Relaxed structures: amorphous Ti61Pb39 oxide

A learned potential made each cell by melting and quenching, and DFT then relaxed it at 0 K.

A cell of the glass, with its volume free (O61Pb15Ti23), relaxed in r2SCAN+rVV10:
99
Lattice="11.3353 0 0 0 11.3353 0 0 0 11.3353" pbc="T T T"
Ti 5.634 10.316 0.055
O 9.742 1.709 0.42
O 2.195 7.309 0.393
O 3.701 9.626 0.43
Ti 3.971 7.662 0.526
Pb 1.049 2.671 0.56
O 5.259 0.622 0.808
Ti 2.295 10.893 0.795
Pb 5.65 2.878 0.896
O 7.26 6.192 0.868
Ti 8.591 4.904 1.194
Ti 6.618 7.685 1.817
O 8.34 8.607 1.823
O 0.906 0.291 1.895
O 7.929 3.316 1.872
Ti 8.795 1.637 2.031
O 4.647 7.369 2.114
O 6.102 9.782 2.184
O 9.523 11.053 2.16
O 9.824 5.496 2.333
O 2.22 2.932 2.453
O 7.229 0.778 2.639
O 3.312 11.251 2.616
Ti 5.207 0.284 2.794
Ti 7.92 10.278 2.778
O 4.737 2.015 3.045
Pb 10.509 7.601 2.96
Ti 11.069 0.271 3.264
O 10.026 1.92 3.307
Ti 2.745 1.598 3.477
O 6.833 7.004 3.451
Pb 11.264 4.01 3.963
Pb 4.605 4.212 4.178
O 1.103 1.135 4.375
Pb 4.208 8.974 4.381
O 8.151 10.339 4.493
O 11.124 10.31 4.522
O 11.324 6.232 4.626
O 5.263 11.104 4.552
O 9.057 7.622 4.84
O 3.27 2.391 5.091
O 6.627 3.318 5.084
Ti 7.112 7.198 5.24
O 9.472 4.271 5.638
O 5.807 5.825 5.627
Pb 6.89 0.912 5.729
O 2.54 10.063 5.652
Ti 9.907 6.189 5.804
O 6.3 8.637 5.787
Ti 1.154 11.119 5.834
O 3.235 4.717 6.127
Ti 7.124 4.444 6.369
O 3.793 7.495 6.381
Pb 9.293 9.632 6.363
O 0.489 3.626 6.498
O 10.008 1.349 6.575
Ti 2.217 3.009 6.585
O 8.039 6.145 6.584
Pb 1.473 8.066 6.857
O 1.73 1.158 7.005
Ti 9.97 2.989 7.044
Ti 4.34 5.912 7.019
O 0.204 10.221 7.187
O 10.638 6.843 7.261
O 5.627 4.28 7.553
O 8.091 3.42 7.736
Pb 5.1 9.128 7.742
O 7.368 10.412 7.866
O 6.179 1.543 8.197
O 2.571 3.256 8.35
O 5.601 7.037 8.451
O 3.212 5.768 8.573
Pb 0.091 0.495 8.779
Pb 0.941 4.878 8.828
O 10.545 2.958 8.89
Ti 6.46 3.321 8.919
Pb 3.721 1.186 9.004
O 2.117 8.455 8.957
Ti 7.195 0.213 9.193
Pb 9.341 6.084 9.176
O 9.032 0.792 9.263
O 5.324 10.823 9.684
O 6.914 5.003 9.757
O 4.784 3.166 9.942
O 7.986 7.693 9.9
Ti 3.714 4.736 9.975
Ti 6.394 6.729 10.067
Ti 9.167 2.456 10.228
O 10.957 7.464 10.255
O 7.332 2.362 10.421
Ti 1.219 8.253 10.476
O 2.218 4.391 10.834
O 4.622 6.048 10.931
O 9.407 4.302 11.034
Pb 9.284 9.304 11.03
O 7.427 10.654 10.973
O 2.515 1.015 11.107
O 0.993 9.943 11.206
O 5.81 8.278 11.287

A cell of the glass, with its volume free (O63Pb15Ti24), relaxed in r2SCAN+rVV10:
102
Lattice="11.3462 0 0 0 11.3462 0 0 0 11.3462" pbc="T T T"
Pb 4.8 5.739 0.09
O 6.5 9.406 0.121
O 0.519 2.788 0.157
O 11.029 11.176 0.211
O 9.846 6.179 0.356
Ti 2.078 3.643 0.505
O 7.062 4.777 0.478
O 2.491 9.328 0.49
O 6.768 0.843 0.851
O 2.042 5.413 0.938
O 7.638 7.161 1.103
O 4.829 8.06 1.425
Ti 9.704 7.763 1.452
O 0.203 8.082 1.552
Ti 6.899 8.681 1.891
O 2.018 0.12 2.037
Pb 10.817 4.742 1.952
Pb 11.196 1.079 2.092
O 9.086 3.26 2.09
O 4.639 1.24 2.217
Ti 1.403 9.458 2.169
O 2.199 2.911 2.351
O 8.643 9.095 2.456
Ti 6.45 0.606 2.701
O 6.046 10.201 2.811
Pb 7.189 5.369 2.854
O 9.452 6.444 2.966
Ti 3.156 1.27 3.053
O 0.038 10.269 3.094
Ti 4.313 7.767 3.243
O 2.529 8.527 3.232
O 8.31 0.663 3.25
O 6.672 2.696 3.383
O 4.083 6.061 3.398
O 6.362 7.645 3.471
Ti 8.647 2.486 3.588
Pb 2.414 4.559 3.999
Pb 9.557 10.059 4.345
O 11.083 4.94 4.395
O 3.303 11.241 4.375
O 3.721 2.623 4.548
O 5.791 0.713 4.599
O 10.249 2.203 4.619
O 8.52 4.073 4.791
Ti 9.995 6.507 4.799
Ti 5.555 2.601 4.855
O 11.151 7.811 4.903
O 4.645 8.643 4.94
Ti 4.819 10.556 5.103
O 8.411 7.59 5.293
Ti 6.668 8.192 5.374
O 5.875 4.363 5.451
Ti 10.461 3.689 5.677
O 6.834 9.921 5.677
Pb 1.864 8.211 5.806
Ti 7.554 3.772 6.401
O 6.613 2.196 6.465
O 0.753 3.523 6.486
Pb 2.303 1.676 6.591
O 9.916 5.652 6.557
O 0.833 10.086 6.552
O 4.448 10.858 6.849
O 6.19 7.496 7.043
O 9.233 3.22 7.18
Pb 7.716 0.122 7.412
Pb 4.963 5.448 7.362
O 3.097 3.672 7.548
O 1.638 6.277 7.529
Pb 9.787 8.217 7.598
O 7.346 4.97 7.697
Ti 1.412 4.637 7.991
Ti 0.919 10.657 8.219
Ti 9.319 5.036 8.287
O 0.738 1.11 8.384
O 7.909 9.239 8.437
Ti 4.347 10.954 8.678
O 3.647 1.371 8.783
O 11.058 4.455 8.824
Ti 6.524 8.14 8.759
O 2.553 10.224 8.915
O 6.135 0.298 8.969
O 10.82 9.857 9.047
O 9.063 6.664 9.092
O 5.082 9.142 9.144
Ti 3.64 3.157 9.353
O 5.148 4.151 9.434
Pb 10.541 2.342 9.689
O 2.171 4.289 9.798
O 8.682 4.318 9.955
O 6.557 6.78 10.006
O 8.385 0.009 10.239
O 3.629 7.419 10.399
Pb 6.949 2.966 10.525
Ti 9.838 10.308 10.564
Ti 8.163 5.996 10.848
Pb 1.358 7.087 10.844
O 4.499 10.889 10.787
Ti 6.562 11.089 10.792
Pb 2.324 0.396 11.038
O 3.561 2.736 11.222
O 9.42 8.731 11.243
Ti 4.229 8.954 11.171

A cell of the glass, with its volume free (O61Pb15Ti23), relaxed in r2SCAN+rVV10:
99
Lattice="11.3293 0 0 0 11.3293 0 0 0 11.3293" pbc="T T T"
O 1.335 3.425 0.125
O 6.406 5.758 0.147
O 7.558 0.63 0.157
O 8.657 7.68 0.244
Pb 5.566 10.306 0.297
O 0.681 1.008 0.486
Ti 8.054 2.384 0.523
O 9.834 2.974 0.551
O 4.637 8.096 0.885
Pb 0.99 10.156 0.94
Pb 4.825 3.909 1.146
Ti 9.2 9.304 1.279
O 7.022 3.138 1.744
O 9.993 10.97 1.71
Pb 6.564 6.991 2.038
O 7.586 9.531 2.136
O 10.426 8.383 2.219
O 3.905 2.083 2.269
O 3.196 10.569 2.257
Pb 1.422 2.467 2.411
Pb 0.239 5.758 2.456
O 1.656 7.815 2.548
O 2.286 4.606 2.917
Ti 4.102 0.549 3.128
Pb 3.688 8.48 3.224
O 4.932 5.631 3.259
O 5.817 -0.001 3.388
Ti 10.024 0.059 3.485
O 8.351 0.821 3.525
O 0.463 10.391 3.484
O 10.895 3.839 3.572
Ti 0.394 8.515 3.665
Ti 7.276 10.293 3.914
Pb 7.028 2.525 4.172
Ti 3.52 5.017 4.163
O 11.021 1.329 4.436
O 6.488 8.815 4.506
O 9.309 9.942 4.462
O 11.096 7.133 4.678
O 3.423 0.914 4.795
O 1.925 8.916 4.975
Ti 10.547 3.027 5.092
O 2.822 6.277 5.258
O 4.014 3.656 5.412
O 8.813 3.28 5.497
Pb 1.365 11.195 5.604
O 7.521 10.961 5.886
O 5.77 1.521 6.108
Ti 3.945 2.013 6.251
Ti 2.341 7.79 6.324
O 0.177 4.054 6.367
Pb 6.502 7.573 6.362
Ti 9.133 9.967 6.409
Pb 10.338 6.394 6.676
O 8.726 8.305 6.706
O 4.118 7.949 6.807
O 10.908 10.257 6.895
O 2.184 2.113 7.001
Ti 6.218 0.058 7.167
O 10.677 1.706 7.163
O 0.986 7.189 7.46
O 6.011 9.513 7.498
O 4.23 11.253 7.462
Pb 3.866 4.953 7.632
O 2.27 9.315 7.679
Ti 0.77 3.084 7.828
Pb 8.834 2.85 7.933
Ti 4.17 9.446 8.03
O 4.426 2.591 8.107
O 8.923 10.841 8.177
Ti 10.773 0.209 8.415
O 6.726 0.938 8.753
O 1.928 4.333 8.756
O 5.909 4.523 8.842
Ti 0.83 8.616 8.87
O 7.784 6.851 9.082
O 10.38 7.984 9.147
O 0.827 1.602 9.167
O 10.68 3.709 9.166
O 4.826 7.109 9.348
Pb 3.061 0.987 9.406
Ti 5.889 2.626 9.364
O 0.517 10.373 9.377
Ti 6.292 6.059 9.745
O 9.757 1.131 9.835
Ti 8.72 8.312 9.897
O 4.084 9.557 9.87
O 7.18 9.602 10.002
Ti 8.243 11.141 9.983
O 1.904 8.066 10.216
O 7.522 3.13 10.291
Ti 1.651 4.954 10.529
Pb 9.555 5.164 10.639
O 4.899 2.2 10.724
Ti 3.67 7.627 10.698
Ti 11.206 2.172 10.775
O 9.489 9.936 10.782
O 3.18 5.831 11.04
O 0.272 5.917 11.032

A cell of the glass, with its volume free (O61Pb15Ti23), relaxed in r2SCAN+rVV10:
99
Lattice="11.1996 0 0 0 11.1996 0 0 0 11.1996" pbc="T T T"
O 10.045 10.177 0.125
Ti 3.447 9.188 0.19
O 8.839 1.371 0.263
Ti 10.627 2.4 0.288
O 1.228 2.751 0.488
O 3.925 2.265 0.554
O 5 7.928 0.637
O 1.769 10.042 0.565
O 7.429 7.79 0.744
O 3.116 4.646 0.896
Pb 7.43 3.607 1.249
Ti 0.932 6.62 1.179
O 2.633 7.499 1.153
O 7.497 10.181 1.322
O 10.276 5.671 1.363
Ti 4.146 6.166 1.351
O 5.915 5.558 1.472
Ti 0.207 10.15 1.557
Ti 4.437 0.588 1.655
O 0.074 8.126 1.651
Ti 2.636 2.969 1.831
O 11.158 0.764 1.858
O 9.872 3.064 1.917
Ti 6.233 8.958 1.852
O 2.768 1.041 2.337
O 4.631 10.003 2.353
Pb 8.626 0.601 2.5
O 5.772 1.471 2.477
O 1.26 5.522 2.647
Ti 10.929 4.309 2.723
O 9.87 9.834 2.961
O 3.883 3.395 3.101
Pb 9.458 7.408 3.083
O 1.12 2.903 3.211
O 4.043 6.353 3.207
O 1.157 10.243 3.288
O 6.636 8.346 3.424
Ti 1.159 1.008 3.578
Pb 2.913 8.557 3.573
O 7.135 3.527 3.777
Ti 5.464 2.782 4.043
O 9.957 4.764 4.083
Pb 6.229 6.028 4.165
Pb 2.74 4.975 4.591
O 11.147 8.01 4.565
Ti 10.813 9.891 4.59
O 11.002 0.648 4.805
O 2.48 0.878 4.988
Pb 5.955 10.466 5.197
O 5.482 1.506 5.325
O 4.942 4.135 5.258
Pb 8.67 3.513 5.413
O 2.612 7.265 5.565
O 9.228 9.813 5.56
O 1.177 9.628 6.027
O 8.3 5.56 6.249
Ti 0.923 7.572 6.221
O 0.047 5.926 6.286
O 5.667 6.682 6.382
Ti 2.433 10.902 6.354
O 4.073 10.119 6.633
Pb 4.069 2.623 6.878
O 7.136 10.279 7.115
Ti 9.699 6.494 7.162
Ti 8.79 9.498 7.267
Pb 10.898 1.394 7.398
O 8.16 7.686 7.438
O 10.543 8.195 7.37
Ti 6.878 6.186 7.52
Pb 3.895 7.757 7.719
O 1.85 0.666 7.772
O 6.651 4.29 7.907
O 1.676 7.154 8.029
O 9.918 10.743 8.172
O 5.575 1.586 8.255
Pb 1.111 5.014 8.704
O 9.938 5.626 8.702
O 8.339 1.756 8.863
Ti 6.798 2.77 8.864
Pb 5.669 10.532 8.856
O 6.365 7.031 9.141
O 3.264 3.442 9.282
Pb 0.457 8.616 9.464
O 3.185 8.933 9.716
O 7.945 10.101 9.745
Ti 9.201 0.457 9.898
O 10.934 1.229 9.918
Pb 2.269 1.077 10.2
O 9.534 7.663 10.42
O 6.061 3.209 10.475
O 4.668 5.7 10.516
Ti 4.263 3.866 10.65
O 10.193 3.881 10.565
O 0.648 6.268 10.567
Ti 9.736 5.723 10.663
O 7.917 5.421 10.817
Ti 6.392 6.53 10.888
Ti 8.565 9.08 11.116
O 4.411 10.842 11.188

A cell of the glass, with its volume free (O63Pb15Ti24), relaxed in r2SCAN+rVV10:
102
Lattice="11.2339 0 0 0 11.2339 0 0 0 11.2339" pbc="T T T"
Pb 8.896 8.435 0.15
O 6.855 9.572 0.075
Pb 10.838 4.676 0.26
O 6.875 6.93 0.319
Ti 2.174 7.344 0.407
Ti 4.944 2.725 0.516
O 8.513 4.528 0.591
O 4.479 9.616 0.696
O 2.296 5.547 0.775
O 4.806 0.969 0.944
Ti 8.038 2.656 0.905
O 4.247 7.227 1.029
O 7.423 0.773 1.248
Ti 4.102 5.328 1.321
Ti 6.017 10.849 1.283
O 6.371 3.314 1.714
O 3.867 3.462 1.909
Pb 9.453 0.035 2.014
O 2.073 8.231 2.006
O 9.227 2.38 2.299
Ti 3.822 9.147 2.436
O 10.969 4.476 2.53
Pb 7.53 5.843 2.452
O 8.539 8.425 2.469
O 2.859 10.513 2.845
O 5.756 10.037 2.907
O 4.959 5.547 3.103
O 0.022 1.029 3.291
Ti 10.752 2.797 3.42
Pb 1.796 5.278 3.42
Ti 5.566 3.39 3.465
O 5.771 1.566 3.652
O 8.092 10.834 3.865
Ti 7.71 8.944 3.994
Pb 0.98 9.304 3.967
O 7.1 4.035 4.082
Pb 2.987 1.246 4.196
O 6.61 7.353 4.225
O 4.011 8.363 4.194
O 1.318 3.218 4.251
Ti 6.392 0.197 4.701
Ti 4.986 6.705 4.739
Pb 10 6.453 4.769
O 4.359 3.402 4.948
O 10.139 2.861 5.127
O 0.932 7.26 5.062
O 8.919 8.464 5.271
O 3.16 5.818 5.37
O 4.657 0.144 5.508
Pb 10.055 0.435 5.465
O 6.353 9.634 5.505
O 2.378 10.125 5.551
Ti 4.235 9.586 5.835
O 5.661 5.514 6.004
O 7.422 1.018 6.056
Ti 0.823 2.99 6.064
O 0.371 5.053 6.087
O 1.139 1.186 6.178
Pb 7.545 3.921 6.273
Ti 4.148 4.404 6.452
O 4.744 7.855 6.547
Ti 1.742 6.312 6.559
O 9.114 5.798 6.802
O 2.44 3.558 6.864
O 11.195 10.168 6.924
Pb 7.401 8.053 7.06
Ti 1.695 10.72 7.288
O 1.885 7.946 7.468
O 10.959 3.184 7.656
O 5.273 3.521 7.718
O 3.604 9.779 7.669
Ti 7.735 0.553 7.78
Ti 10.467 5.023 7.774
O 3.413 5.942 7.828
O 8.278 9.994 7.982
O 9.676 0.794 8.128
Ti 3.765 7.688 8.199
O 7.773 2.361 8.408
O 0.632 6.031 8.426
O 5.998 0.541 8.54
O 2.228 0.794 8.549
Ti 10.142 10.041 8.572
O 10.196 8.183 8.739
Ti 5.888 2.35 8.963
Ti 0.766 7.862 9.142
O 0.964 9.825 9.074
Ti 9.83 2.4 9.173
Pb 2.205 3.131 9.153
O 9.534 4.362 9.25
O 5.277 7.922 9.362
Pb 4.033 10.974 9.635
O 2.686 7.883 9.921
O 4.25 2.225 9.969
Pb 7.152 5.17 10.038
O 0.222 2.167 10.088
O 10.043 10.462 10.378
O 6.583 2.845 10.614
O 9.074 2.033 10.784
Pb 0.835 0.121 10.854
O 0.433 7.377 10.973
O 4.931 4.759 11.126
Ti 5.565 8.158 11.136
